Relaxed structures from a DFT study of these cases:
- tricarbonyl(trimethylenemethane)ruthenium adsorbed on bare Co(0001)
- the reaction Ru(tmm)(CO)3 → Ru(tmm)(CO)2* + CO* (Ru(tmm)(CO)3 = tricarbonyl(trimethylenemethane)ruthenium) on bare Co(0001)
- the reaction Ru(tmm)(CO)3 → C7H5O3Ru* + H* (by C-H scission; Ru(tmm)(CO)3 = tricarbonyl(trimethylenemethane)ruthenium) on bare Co(0001)

They can include metastable forms and reference structures, such as a clean host or a free molecule. Learned potentials proposed many of the starting structures, and made any amorphous part.

A slab (C7Co64H6O3Ru, net moment 114.7 μB), relaxed in r2SCAN+rVV10 with the first 32 atoms held:
81
Lattice="9.8533 0 0 -4.9267 8.5332 0 0 0 27.5" pbc="T T F"
Co 0 1.422 6
Co 2.463 1.422 6
Co 4.927 1.422 6
Co 7.39 1.422 6
Co -1.232 3.556 6
Co 1.232 3.556 6
Co 3.695 3.556 6
Co 6.158 3.556 6
Co -2.463 5.689 6
Co 0 5.689 6
Co 2.463 5.689 6
Co 4.927 5.689 6
Co -3.695 7.822 6
Co -1.232 7.822 6
Co 1.232 7.822 6
Co 3.695 7.822 6
Co 1.232 0.711 8.001
Co 3.695 0.711 8.001
Co 6.158 0.711 8.001
Co 8.622 0.711 8.001
Co 0 2.844 8.001
Co 2.463 2.844 8.001
Co 4.927 2.844 8.001
Co 7.39 2.844 8.001
Co -1.232 4.978 8.001
Co 1.232 4.978 8.001
Co 3.695 4.978 8.001
Co 6.158 4.978 8.001
Co -2.463 7.111 8.001
Co 0 7.111 8.001
Co 2.463 7.111 8.001
Co 4.927 7.111 8.001
Co 4.909 1.418 10.049
Co 6.158 3.543 10.025
Co 1.217 3.55 10.028
Co 2.462 5.69 10.046
Co 4.913 5.686 10.039
Co -0.013 1.402 10.078
Co 2.457 1.418 10.053
Co 7.395 1.416 10.072
Co -1.244 3.572 10.059
Co 3.691 3.561 10.057
Co -2.475 5.715 10.092
Co -0.012 5.694 10.064
Co -3.684 7.8 10.094
Co -1.247 7.818 10.136
Co 1.206 7.817 10.054
Co 3.684 7.843 10.059
Co 2.447 2.879 11.944
Co 6.13 4.923 11.942
Co 1.247 4.952 11.946
Co 1.272 0.704 11.99
Co 6.138 0.707 11.951
Co 3.681 0.752 12.027
Co 4.92 2.848 11.962
Co -0.004 2.854 11.951
Co 7.395 2.851 11.965
Co -1.242 5.008 12.017
Co 3.681 4.967 12.019
Co 0.015 7.077 12.045
Co 2.429 7.084 11.952
Co 4.868 7.128 11.972
Co 8.619 0.736 12.08
Co -2.486 7.087 12.319
C 2.628 0.151 13.793
C 4.46 7.707 13.755
H 3.614 0.697 13.895
C -1.086 6.541 13.853
H -0.109 7.102 13.933
Ru 5.354 5.909 14.111
O 8.89 0.164 14.226
H 1.844 0.763 14.254
H -0.975 5.563 14.333
C -2.198 7.341 14.366
C 6.272 4.26 14.474
O 6.791 3.349 14.96
C 4.025 5.51 15.364
C -3.094 6.895 15.42
H -3.586 7.707 15.95
O 3.173 5.252 16.092
H -2.653 6.174 16.102

A slab (C7Co64H6O3Ru, net moment 113.8 μB), relaxed in r2SCAN+rVV10 with the first 32 atoms held:
81
Lattice="9.8533 0 0 -4.9267 8.5332 0 0 0 27.5" pbc="T T F"
Co 0 1.422 6
Co 2.463 1.422 6
Co 4.927 1.422 6
Co 7.39 1.422 6
Co -1.232 3.556 6
Co 1.232 3.556 6
Co 3.695 3.556 6
Co 6.158 3.556 6
Co -2.463 5.689 6
Co 0 5.689 6
Co 2.463 5.689 6
Co 4.927 5.689 6
Co -3.695 7.822 6
Co -1.232 7.822 6
Co 1.232 7.822 6
Co 3.695 7.822 6
Co 1.232 0.711 8.001
Co 3.695 0.711 8.001
Co 6.158 0.711 8.001
Co 8.622 0.711 8.001
Co 0 2.844 8.001
Co 2.463 2.844 8.001
Co 4.927 2.844 8.001
Co 7.39 2.844 8.001
Co -1.232 4.978 8.001
Co 1.232 4.978 8.001
Co 3.695 4.978 8.001
Co 6.158 4.978 8.001
Co -2.463 7.111 8.001
Co 0 7.111 8.001
Co 2.463 7.111 8.001
Co 4.927 7.111 8.001
Co 7.382 1.425 10.039
Co 3.683 3.575 10.045
Co 6.155 3.55 10.036
Co -3.715 7.812 10.036
Co 1.23 7.818 10.035
Co -0.018 1.434 10.059
Co 2.457 1.407 10.051
Co 4.898 1.413 10.051
Co -1.232 3.575 10.112
Co 1.207 3.554 10.055
Co -2.453 5.68 10.055
Co -0.001 5.682 10.081
Co 2.454 5.692 10.126
Co 4.91 5.678 10.061
Co -1.241 7.834 10.06
Co 3.664 7.807 10.071
Co 1.2 0.698 11.948
Co 6.168 0.731 11.936
Co 2.474 2.82 11.921
Co 4.939 2.848 11.94
Co 8.588 0.674 11.966
Co 7.361 2.847 11.975
Co 6.19 4.98 11.95
Co -2.496 7.089 11.957
Co 4.913 7.119 11.958
Co -0.008 7.17 11.969
Co 3.67 0.746 12.058
Co -0.01 2.797 12.054
Co 1.245 4.91 12.074
Co 3.743 4.953 12.051
Co -1.21 5.011 12.152
Co 2.403 7.093 12.166
C -0.211 4.24 13.602
C 2.477 5.756 13.587
C -0.5 7.769 13.653
O 3.467 5.275 14.129
O 3.856 0.162 14.179
O -0.304 3.156 14.163
Ru 0.523 6.087 14.235
C 1.191 4.943 16.048
C -0.895 6.11 15.957
H -1.483 7.018 16
C 1.188 7.334 15.96
H 0.68 8.289 15.998
H 0.68 3.994 16.136
H 2.269 4.928 16.138
H -1.433 5.175 16.052
H 2.267 7.351 16.058
C 0.485 6.145 16.322

A slab (C7Co64H6O3Ru, net moment 114.4 μB), relaxed in r2SCAN+rVV10 with the first 32 atoms held:
81
Lattice="9.8533 0 0 -4.9267 8.5332 0 0 0 27.5" pbc="T T F"
Co 0 1.422 6
Co 2.463 1.422 6
Co 4.927 1.422 6
Co 7.39 1.422 6
Co -1.232 3.556 6
Co 1.232 3.556 6
Co 3.695 3.556 6
Co 6.158 3.556 6
Co -2.463 5.689 6
Co 0 5.689 6
Co 2.463 5.689 6
Co 4.927 5.689 6
Co -3.695 7.822 6
Co -1.232 7.822 6
Co 1.232 7.822 6
Co 3.695 7.822 6
Co 1.232 0.711 8.001
Co 3.695 0.711 8.001
Co 6.158 0.711 8.001
Co 8.622 0.711 8.001
Co 0 2.844 8.001
Co 2.463 2.844 8.001
Co 4.927 2.844 8.001
Co 7.39 2.844 8.001
Co -1.232 4.978 8.001
Co 1.232 4.978 8.001
Co 3.695 4.978 8.001
Co 6.158 4.978 8.001
Co -2.463 7.111 8.001
Co 0 7.111 8.001
Co 2.463 7.111 8.001
Co 4.927 7.111 8.001
Co -0.003 1.424 10.061
Co 2.458 1.424 10.061
Co 4.92 1.433 10.065
Co 7.386 1.433 10.064
Co -1.241 3.554 10.066
Co 1.227 3.56 10.056
Co 3.695 3.554 10.067
Co 6.153 3.56 10.102
Co -2.484 5.684 10.081
Co -0.005 5.692 10.053
Co 2.46 5.692 10.054
Co 4.937 5.683 10.08
Co -3.7 7.829 10.059
Co -1.236 7.823 10.055
Co 1.227 7.824 10.056
Co 3.69 7.823 10.053
Co 1.228 0.719 11.986
Co 3.69 0.712 11.981
Co 6.155 0.688 11.966
Co 8.62 0.713 11.979
Co 0.002 2.843 11.981
Co 2.454 2.843 11.981
Co 4.908 2.837 12.033
Co 7.403 2.839 12.032
Co -1.212 4.993 11.967
Co 1.227 4.977 11.981
Co 3.668 4.992 11.968
Co -2.467 7.119 11.975
Co -0.007 7.116 11.984
Co 2.462 7.117 11.981
Co 4.924 7.12 11.974
Co 6.155 4.985 12.106
C 6.144 3.557 13.763
H 5.218 2.955 13.937
H 7.08 2.981 13.955
C 6.119 4.947 14.287
H 3.953 4.942 14.593
H -1.584 5.003 14.669
C 4.894 5.374 14.931
C -2.547 5.406 14.975
H 4.835 6.408 15.249
H -2.53 6.441 15.296
Ru 6.093 4.062 16.234
C 4.655 2.906 16.808
C 7.545 2.952 16.86
O 3.78 2.257 17.151
O 8.43 2.336 17.237
C 6.051 5.191 17.729
O 6.028 5.889 18.635

A slab (C7Co64H6O3Ru, net moment 113.8 μB), relaxed in r2SCAN+rVV10 with the first 32 atoms held:
81
Lattice="9.8533 0 0 -4.9267 8.5332 0 0 0 27.5" pbc="T T F"
Co 0 1.422 6
Co 2.463 1.422 6
Co 4.927 1.422 6
Co 7.39 1.422 6
Co -1.232 3.556 6
Co 1.232 3.556 6
Co 3.695 3.556 6
Co 6.158 3.556 6
Co -2.463 5.689 6
Co 0 5.689 6
Co 2.463 5.689 6
Co 4.927 5.689 6
Co -3.695 7.822 6
Co -1.232 7.822 6
Co 1.232 7.822 6
Co 3.695 7.822 6
Co 1.232 0.711 8.001
Co 3.695 0.711 8.001
Co 6.158 0.711 8.001
Co 8.622 0.711 8.001
Co 0 2.844 8.001
Co 2.463 2.844 8.001
Co 4.927 2.844 8.001
Co 7.39 2.844 8.001
Co -1.232 4.978 8.001
Co 1.232 4.978 8.001
Co 3.695 4.978 8.001
Co 6.158 4.978 8.001
Co -2.463 7.111 8.001
Co 0 7.111 8.001
Co 2.463 7.111 8.001
Co 4.927 7.111 8.001
Co 7.389 1.428 10.038
Co 1.221 3.56 10.038
Co -2.467 5.686 10.039
Co 2.455 5.69 10.046
Co 4.925 5.69 10.046
Co 3.691 7.828 10.047
Co 0.008 1.429 10.092
Co 2.445 1.413 10.059
Co 4.919 1.443 10.06
Co 6.15 3.545 10.092
Co -1.238 3.558 10.065
Co 3.704 3.552 10.064
Co -0.016 5.701 10.093
Co -3.701 7.84 10.066
Co -1.218 7.818 10.06
Co 1.215 7.816 10.065
Co 6.149 0.7 11.943
Co 2.473 2.848 11.94
Co -2.474 7.123 11.941
Co 3.691 0.712 11.951
Co 8.591 0.711 11.964
Co 1.244 4.958 11.962
Co 3.68 4.99 11.962
Co 6.167 5.004 11.962
Co 2.473 7.117 11.963
Co 4.919 7.099 11.963
Co 1.244 0.695 12.084
Co 4.9 2.841 12.085
Co 7.38 2.811 12.052
Co 0.03 2.86 12.051
Co -1.262 5.002 12.056
Co 0.004 7.135 12.088
C 0.139 2.089 13.719
C 6.656 3.091 13.722
C -0.658 5.482 13.726
O 0.759 1.213 14.265
O 5.591 2.992 14.273
Ru -1.238 3.551 14.265
O -0.211 6.45 14.284
C 8.211 2.221 16.012
C 0.115 3.861 16.014
C -2.185 4.562 16.016
H 8.928 1.413 16.097
H 7.165 1.955 16.096
H 0.868 3.087 16.097
H 6.612 4.345 16.103
H 0.455 4.885 16.103
H -1.891 5.601 16.103
C -1.237 3.548 16.347

A slab (C7Co64H6O3Ru, net moment 114.6 μB), relaxed in r2SCAN+rVV10 with the first 32 atoms held:
81
Lattice="9.8533 0 0 -4.9267 8.5332 0 0 0 27.5" pbc="T T F"
Co 0 1.422 6
Co 2.463 1.422 6
Co 4.927 1.422 6
Co 7.39 1.422 6
Co -1.232 3.556 6
Co 1.232 3.556 6
Co 3.695 3.556 6
Co 6.158 3.556 6
Co -2.463 5.689 6
Co 0 5.689 6
Co 2.463 5.689 6
Co 4.927 5.689 6
Co -3.695 7.822 6
Co -1.232 7.822 6
Co 1.232 7.822 6
Co 3.695 7.822 6
Co 1.232 0.711 8.001
Co 3.695 0.711 8.001
Co 6.158 0.711 8.001
Co 8.622 0.711 8.001
Co 0 2.844 8.001
Co 2.463 2.844 8.001
Co 4.927 2.844 8.001
Co 7.39 2.844 8.001
Co -1.232 4.978 8.001
Co 1.232 4.978 8.001
Co 3.695 4.978 8.001
Co 6.158 4.978 8.001
Co -2.463 7.111 8.001
Co 0 7.111 8.001
Co 2.463 7.111 8.001
Co 4.927 7.111 8.001
Co -0.004 1.422 10.048
Co 4.922 1.422 10.049
Co 1.229 3.559 10.048
Co 3.689 3.559 10.048
Co -3.701 7.825 10.049
Co -1.234 7.826 10.049
Co 2.459 1.425 10.064
Co 7.385 1.441 10.067
Co -1.246 3.563 10.103
Co 6.162 3.562 10.102
Co -2.468 5.681 10.102
Co -0.019 5.683 10.07
Co 2.459 5.695 10.054
Co 4.936 5.683 10.066
Co 1.23 7.823 10.054
Co 3.687 7.823 10.054
Co 1.229 0.713 11.983
Co 3.692 0.713 11.984
Co 6.153 0.705 11.969
Co 8.621 0.706 11.968
Co 0.029 2.827 11.958
Co 2.46 2.846 11.983
Co 4.891 2.828 11.959
Co 1.237 4.982 11.968
Co 3.684 4.981 11.967
Co -2.468 7.15 11.96
Co 0.003 7.119 11.969
Co 2.459 7.112 11.99
Co 4.919 7.119 11.968
Co 7.386 2.832 12.071
Co -1.221 4.988 12.071
Co 6.141 4.987 12.069
C -2.461 4.266 14.162
H 6.471 2.29 14.508
H 8.319 2.292 14.509
C 7.394 2.857 14.549
H -0.288 4.459 14.509
H 5.219 4.451 14.506
C -1.241 4.975 14.545
C 6.17 4.97 14.547
H -1.215 6.058 14.506
H 6.14 6.053 14.506
Ru -2.461 4.269 16.288
C -1.043 3.448 17.279
C 5.975 3.448 17.278
C -2.465 5.905 17.282
O -0.183 2.949 17.842
O 5.113 2.951 17.839
O -2.473 6.898 17.847

A slab (C7Co64H6O3Ru, net moment 113.8 μB), relaxed in r2SCAN+rVV10 with the first 32 atoms held:
81
Lattice="9.8533 0 0 -4.9267 8.5332 0 0 0 27.5" pbc="T T F"
Co 0 1.422 6
Co 2.463 1.422 6
Co 4.927 1.422 6
Co 7.39 1.422 6
Co -1.232 3.556 6
Co 1.232 3.556 6
Co 3.695 3.556 6
Co 6.158 3.556 6
Co -2.463 5.689 6
Co 0 5.689 6
Co 2.463 5.689 6
Co 4.927 5.689 6
Co -3.695 7.822 6
Co -1.232 7.822 6
Co 1.232 7.822 6
Co 3.695 7.822 6
Co 1.232 0.711 8.001
Co 3.695 0.711 8.001
Co 6.158 0.711 8.001
Co 8.622 0.711 8.001
Co 0 2.844 8.001
Co 2.463 2.844 8.001
Co 4.927 2.844 8.001
Co 7.39 2.844 8.001
Co -1.232 4.978 8.001
Co 1.232 4.978 8.001
Co 3.695 4.978 8.001
Co 6.158 4.978 8.001
Co -2.463 7.111 8.001
Co 0 7.111 8.001
Co 2.463 7.111 8.001
Co 4.927 7.111 8.001
Co -1.253 3.545 10.036
Co 3.693 3.551 10.034
Co 4.918 5.692 10.039
Co 1.219 7.841 10.046
Co 3.692 7.817 10.036
Co 0.01 1.413 10.056
Co 2.461 1.415 10.081
Co 4.917 1.426 10.126
Co 7.373 1.41 10.061
Co 6.127 3.541 10.071
Co 1.222 3.567 10.061
Co -2.482 5.7 10.06
Co -0.007 5.673 10.05
Co 2.434 5.679 10.05
Co -3.695 7.841 10.113
Co -1.256 7.82 10.054
Co -1.264 4.963 11.948
Co 3.704 4.997 11.935
Co 0.01 7.086 11.921
Co 2.474 7.113 11.94
Co 8.653 0.713 11.95
Co -0.032 2.822 11.956
Co 2.457 2.903 11.968
Co 7.376 2.852 11.957
Co 6.125 4.94 11.967
Co 4.897 7.113 11.976
Co 3.707 0.643 12.072
Co 6.205 0.686 12.051
Co 1.207 5.013 12.061
Co -2.473 7.063 12.054
Co 1.253 0.743 12.153
Co 4.866 2.825 12.168
C 4.937 1.489 13.587
C -2.678 8.503 13.604
C 1.952 3.493 13.651
O 5.925 1.004 14.13
Ru 2.981 1.815 14.235
O 1.372 4.415 14.176
O -2.77 7.418 14.163
C 3.654 0.676 16.049
C 1.563 1.833 15.956
H 0.97 2.739 15.999
C 3.64 3.067 15.96
H 3.127 4.019 15.997
H 4.732 0.666 16.139
H 1.029 0.896 16.051
H 4.719 3.089 16.058
H -1.78 8.258 16.137
C 2.943 1.875 16.322

A slab (C7Co64H6O3Ru, net moment 114.2 μB), relaxed in r2SCAN+rVV10 with the first 32 atoms held:
81
Lattice="9.8533 0 0 -4.9267 8.5332 0 0 0 27.5" pbc="T T F"
Co 0 1.422 6
Co 2.463 1.422 6
Co 4.927 1.422 6
Co 7.39 1.422 6
Co -1.232 3.556 6
Co 1.232 3.556 6
Co 3.695 3.556 6
Co 6.158 3.556 6
Co -2.463 5.689 6
Co 0 5.689 6
Co 2.463 5.689 6
Co 4.927 5.689 6
Co -3.695 7.822 6
Co -1.232 7.822 6
Co 1.232 7.822 6
Co 3.695 7.822 6
Co 1.232 0.711 8.001
Co 3.695 0.711 8.001
Co 6.158 0.711 8.001
Co 8.622 0.711 8.001
Co 0 2.844 8.001
Co 2.463 2.844 8.001
Co 4.927 2.844 8.001
Co 7.39 2.844 8.001
Co -1.232 4.978 8.001
Co 1.232 4.978 8.001
Co 3.695 4.978 8.001
Co 6.158 4.978 8.001
Co -2.463 7.111 8.001
Co 0 7.111 8.001
Co 2.463 7.111 8.001
Co 4.927 7.111 8.001
Co 1.219 3.554 10.033
Co 4.926 5.659 10.012
Co -3.644 7.834 10.036
Co 3.648 7.851 10.005
Co 0.007 1.41 10.068
Co 2.468 1.425 10.069
Co 4.915 1.411 10.051
Co 7.387 1.442 10.073
Co 6.173 3.543 10.065
Co -1.252 3.567 10.076
Co 3.695 3.557 10.054
Co -2.475 5.715 10.104
Co -0.008 5.686 10.064
Co 2.471 5.699 10.074
Co -1.231 7.814 10.137
Co 1.218 7.813 10.077
Co 4.894 7.138 11.776
Co 2.452 2.877 11.947
Co 1.267 4.967 11.948
Co 1.237 0.698 12.046
Co 3.688 0.746 12.03
Co 6.156 0.691 11.962
Co 8.644 0.691 11.999
Co 0 2.847 11.959
Co 4.919 2.836 11.96
Co -1.243 5.019 12.017
Co 3.715 4.978 12.035
Co 6.137 4.953 11.994
Co 0.027 7.07 12.049
Co 7.398 2.835 12.113
Co 2.503 7.097 12.053
Co -2.531 7.095 12.283
C 2.623 0.135 13.808
C 7.532 2.843 13.847
C -1.163 6.483 13.818
H 3.623 0.645 13.917
H -0.188 7.04 13.931
Ru 4.876 6.486 14.021
H 1.85 0.757 14.276
H -1.075 5.507 14.305
C -2.275 7.295 14.31
C 4.576 4.793 14.671
O 7.629 2.881 14.997
O 4.39 3.758 15.153
C 3.65 7.256 15.193
C -3.248 6.816 15.279
H -2.947 5.891 15.765
O 2.836 7.687 15.885
H -3.522 7.577 16.008

A slab (C7Co64H6O3Ru, net moment 114.2 μB), relaxed in r2SCAN+rVV10 with the first 32 atoms held:
81
Lattice="9.8533 0 0 -4.9267 8.5332 0 0 0 27.5" pbc="T T F"
Co 0 1.422 6
Co 2.463 1.422 6
Co 4.927 1.422 6
Co 7.39 1.422 6
Co -1.232 3.556 6
Co 1.232 3.556 6
Co 3.695 3.556 6
Co 6.158 3.556 6
Co -2.463 5.689 6
Co 0 5.689 6
Co 2.463 5.689 6
Co 4.927 5.689 6
Co -3.695 7.822 6
Co -1.232 7.822 6
Co 1.232 7.822 6
Co 3.695 7.822 6
Co 1.232 0.711 8.001
Co 3.695 0.711 8.001
Co 6.158 0.711 8.001
Co 8.622 0.711 8.001
Co 0 2.844 8.001
Co 2.463 2.844 8.001
Co 4.927 2.844 8.001
Co 7.39 2.844 8.001
Co -1.232 4.978 8.001
Co 1.232 4.978 8.001
Co 3.695 4.978 8.001
Co 6.158 4.978 8.001
Co -2.463 7.111 8.001
Co 0 7.111 8.001
Co 2.463 7.111 8.001
Co 4.927 7.111 8.001
Co 1.216 3.557 10.028
Co 3.692 3.558 10.042
Co 4.919 5.686 10.041
Co 1.218 7.814 10.047
Co 3.676 7.831 10.034
Co 0.001 1.407 10.056
Co 2.459 1.415 10.057
Co 4.911 1.403 10.055
Co 7.38 1.432 10.073
Co 6.165 3.541 10.055
Co -1.255 3.557 10.07
Co -2.48 5.707 10.09
Co -0.008 5.7 10.071
Co 2.466 5.692 10.068
Co -3.686 7.807 10.08
Co -1.236 7.809 10.143
Co 0.007 2.838 11.949
Co 4.885 2.823 11.943
Co 2.452 2.877 11.944
Co 4.858 7.113 11.942
Co 1.245 0.7 12.01
Co 3.661 0.745 12.035
Co 6.141 0.693 11.98
Co 8.634 0.719 11.961
Co 6.138 4.916 11.98
Co -1.22 5.003 11.987
Co 1.257 4.95 11.957
Co 3.686 4.978 12.015
Co 2.461 7.108 12.011
Co 7.4 2.823 12.061
Co 0.032 7.071 12.13
Co -2.512 7.113 12.229
H 1.239 7.827 13.061
C -1.108 6.379 13.544
C 2.713 0.018 13.817
C 6.406 4.24 13.751
H 3.677 0.595 13.903
H -0.966 5.37 13.999
Ru 5.402 5.988 14.134
O 6.946 3.278 14.226
H 1.929 0.572 14.342
C -2.029 7.17 14.295
C 4.481 7.625 14.526
O 8.897 0.01 15.004
C 4.422 5.079 15.433
C -2.814 6.618 15.399
H -2.357 5.753 15.873
H -3.147 7.351 16.128
O 3.789 4.491 16.19

A slab (C7Co64H6O3Ru, net moment 115.2 μB), relaxed in r2SCAN+rVV10 with the first 32 atoms held:
81
Lattice="9.8533 0 0 -4.9267 8.5332 0 0 0 27.5" pbc="T T F"
Co 0 1.422 6
Co 2.463 1.422 6
Co 4.927 1.422 6
Co 7.39 1.422 6
Co -1.232 3.556 6
Co 1.232 3.556 6
Co 3.695 3.556 6
Co 6.158 3.556 6
Co -2.463 5.689 6
Co 0 5.689 6
Co 2.463 5.689 6
Co 4.927 5.689 6
Co -3.695 7.822 6
Co -1.232 7.822 6
Co 1.232 7.822 6
Co 3.695 7.822 6
Co 1.232 0.711 8.001
Co 3.695 0.711 8.001
Co 6.158 0.711 8.001
Co 8.622 0.711 8.001
Co 0 2.844 8.001
Co 2.463 2.844 8.001
Co 4.927 2.844 8.001
Co 7.39 2.844 8.001
Co -1.232 4.978 8.001
Co 1.232 4.978 8.001
Co 3.695 4.978 8.001
Co 6.158 4.978 8.001
Co -2.463 7.111 8.001
Co 0 7.111 8.001
Co 2.463 7.111 8.001
Co 4.927 7.111 8.001
Co -0.003 1.421 10.036
Co 3.707 3.548 10.041
Co 6.142 3.547 10.039
Co 2.464 1.421 10.058
Co 4.924 1.422 10.112
Co 7.385 1.42 10.058
Co -1.237 3.569 10.05
Co 1.233 3.569 10.05
Co -2.44 5.712 10.056
Co -0.001 5.706 10.085
Co 2.438 5.71 10.058
Co 4.924 5.686 10.059
Co -3.698 7.814 10.068
Co -1.23 7.834 10.09
Co 1.225 7.834 10.091
Co 3.692 7.815 10.067
Co -0.002 2.823 11.95
Co 3.615 4.971 11.944
Co 6.238 4.97 11.937
Co 1.206 0.719 11.957
Co 3.66 0.746 12.046
Co 6.187 0.747 12.046
Co 8.644 0.72 11.958
Co 2.468 2.85 11.959
Co 7.383 2.85 11.961
Co 4.926 2.894 12.041
Co -1.219 4.948 12.024
Co 1.216 4.948 12.024
Co -2.5 7.128 12.033
Co 2.494 7.129 12.032
Co 4.924 7.091 12.031
Co -0.003 7.126 12.091
C 0.007 5.7 13.82
C -1.238 7.861 13.823
C 1.255 7.86 13.824
Ru 4.941 5.159 14.011
C 0.008 7.141 14.016
H 3.699 0.376 14.166
H 6.173 0.373 14.169
H -0.898 5.184 14.17
H 0.909 5.182 14.172
H -2.138 7.34 14.177
H 2.154 7.339 14.181
C 3.49 4.335 14.904
C 6.391 4.348 14.923
C 4.921 6.78 14.959
O 2.642 3.83 15.498
O 7.236 3.856 15.531
O 4.909 7.752 15.578

A slab (C7Co64H6O3Ru, net moment 114.1 μB), relaxed in r2SCAN+rVV10 with the first 32 atoms held:
81
Lattice="9.8533 0 0 -4.9267 8.5332 0 0 0 27.5" pbc="T T F"
Co 0 1.422 6
Co 2.463 1.422 6
Co 4.927 1.422 6
Co 7.39 1.422 6
Co -1.232 3.556 6
Co 1.232 3.556 6
Co 3.695 3.556 6
Co 6.158 3.556 6
Co -2.463 5.689 6
Co 0 5.689 6
Co 2.463 5.689 6
Co 4.927 5.689 6
Co -3.695 7.822 6
Co -1.232 7.822 6
Co 1.232 7.822 6
Co 3.695 7.822 6
Co 1.232 0.711 8.001
Co 3.695 0.711 8.001
Co 6.158 0.711 8.001
Co 8.622 0.711 8.001
Co 0 2.844 8.001
Co 2.463 2.844 8.001
Co 4.927 2.844 8.001
Co 7.39 2.844 8.001
Co -1.232 4.978 8.001
Co 1.232 4.978 8.001
Co 3.695 4.978 8.001
Co 6.158 4.978 8.001
Co -2.463 7.111 8.001
Co 0 7.111 8.001
Co 2.463 7.111 8.001
Co 4.927 7.111 8.001
Co 1.214 3.546 10.026
Co 3.683 3.55 10.049
Co 6.162 3.533 10.048
Co 4.903 5.67 10.016
Co 3.683 7.839 10.037
Co 0.002 1.396 10.059
Co 2.451 1.41 10.077
Co 4.904 1.402 10.052
Co 7.385 1.437 10.068
Co -1.26 3.555 10.081
Co -2.477 5.711 10.082
Co -0.007 5.685 10.052
Co 2.468 5.689 10.058
Co -3.667 7.803 10.086
Co -1.239 7.811 10.132
Co 1.223 7.814 10.054
Co 6.152 0.71 11.949
Co -0.005 2.831 11.949
Co 4.885 2.83 11.946
Co 1.257 4.947 11.941
Co 6.124 4.94 11.942
Co 4.894 7.078 11.932
Co 3.664 0.736 12.043
Co 8.612 0.716 12.048
Co 2.438 2.868 11.954
Co -1.222 5.018 11.985
Co 3.682 4.974 12.018
Co 0.036 7.08 12.024
Co 2.447 7.103 11.994
Co 1.239 0.682 12.051
Co 7.398 2.839 12.081
Co -2.475 7.1 12.325
C 4.288 8.145 13.391
C 6.399 4.352 13.805
C -1.011 6.466 13.796
C 2.669 0.057 13.874
H 3.645 0.62 13.933
H -0.04 7.036 13.897
Ru 5.422 5.945 14.122
O 7.001 3.391 14.218
H -0.878 5.476 14.247
H 1.891 0.644 14.368
C -2.118 7.228 14.383
O 4.423 7.934 14.581
C 4.338 5.053 15.357
C -2.937 6.676 15.45
H -2.458 5.88 16.015
O 3.664 4.433 16.054
H -3.417 7.415 16.086
